Relaxed crystal structures

U3ScSb5 (P63/mcm), relaxed in r2SCAN+rVV10:
{"group": "P6_3/mcm", "cell": {"a": 9.294, "c": 6.244}, "sites": [["U", "6g", 0.3865, 0, 0.25], ["Sc", "2b", 0, 0, 0], ["Sb", "4d", "1/3", "2/3", 0], ["Sb", "6g", 0.7334, 0, 0.25]]}

U5Sb4 (P63/mcm), relaxed in r2SCAN+rVV10:
{"group": "P6_3/mcm", "cell": {"a": 9.478, "c": 6.33}, "sites": [["U", "6g", 0.286, 0, 0.25], ["Sb", "2b", 0, 0, 0], ["U", "4d", "1/3", "2/3", 0], ["Sb", "6g", 0.6195, 0, 0.25]]}

La3U2Sb4 (P63/mcm), relaxed in r2SCAN+rVV10:
{"group": "P6_3/mcm", "cell": {"a": 9.782, "c": 6.532}, "sites": [["La", "6g", 0.2774, 0, 0.25], ["Sb", "2b", 0, 0, 0], ["U", "4d", "1/3", "2/3", 0], ["Sb", "6g", 0.6128, 0, 0.25]]}

ScU3Sb2Te3 (P63/mcm), relaxed in r2SCAN+rVV10:
{"group": "P6_3/mcm", "cell": {"a": 9.384, "c": 6.421}, "sites": [["U", "6g", 0.3938, 0, 0.25], ["Sc", "2b", 0, 0, 0], ["Sb", "4d", "1/3", "2/3", 0], ["Te", "6g", 0.7418, 0, 0.25]]}

CaU3Sb2Te3 (P63/mcm), relaxed in r2SCAN+rVV10:
{"group": "P6_3/mcm", "cell": {"a": 9.493, "c": 6.527}, "sites": [["U", "6g", 0.3911, 0, 0.25], ["Ca", "2b", 0, 0, 0], ["Sb", "4d", "1/3", "2/3", 0], ["Te", "6g", 0.732, 0, 0.25]]}

Bi2ScU3Te3 (P63/mcm), relaxed in r2SCAN+rVV10:
{"group": "P6_3/mcm", "cell": {"a": 9.474, "c": 6.511}, "sites": [["U", "6g", 0.3898, 0, 0.25], ["Sc", "2b", 0, 0, 0], ["Bi", "4d", "1/3", "2/3", 0], ["Te", "6g", 0.7423, 0, 0.25]]}

LuBi2U3Te3 (P63/mcm), relaxed in r2SCAN+rVV10:
{"group": "P6_3/mcm", "cell": {"a": 9.52, "c": 6.567}, "sites": [["U", "6g", 0.3905, 0, 0.25], ["Lu", "2b", 0, 0, 0], ["Bi", "4d", "1/3", "2/3", 0], ["Te", "6g", 0.7377, 0, 0.25]]}

Th3U2Sb4 (P63/mcm), relaxed in r2SCAN+rVV10:
{"group": "P6_3/mcm", "cell": {"a": 9.601, "c": 6.355}, "sites": [["Th", "6g", 0.2826, 0, 0.25], ["Sb", "2b", 0, 0, 0], ["U", "4d", "1/3", "2/3", 0], ["Sb", "6g", 0.6169, 0, 0.25]]}
